Relaxed structures from a DFT study of gaseous PbH3; name: lead trihydride

They can include metastable forms and fragments. An ion may have rearranged or come apart. Learned potentials proposed many of the starting structures.

The neutral form of PbH3 (3 H and 1 Pb atoms, doublet), relaxed in ωB97X-D3(BJ):
4
pbc="F F F"
Pb -0.056 -0.327 0.313
H 1.664 0.022 0.098
H -0.731 -0.849 -1.235
H -0.877 1.154 0.824

The cation of PbH3 (3 H and 1 Pb atoms, charge +1, singlet), relaxed in ωB97X-D3(BJ):
4
pbc="F F F"
Pb 0 0 0
H 0.39 -0.723 1.511
H 0.958 -0.338 -1.388
H -1.348 1.061 -0.123

The anion of PbH3 (3 H and 1 Pb atoms, charge -1, singlet), relaxed in ωB97X-D3(BJ):
4
pbc="F F F"
Pb -0.121 -0.556 0.528
H 1.577 0.068 0.053
H -0.653 -0.689 -1.26
H -0.802 1.178 0.679
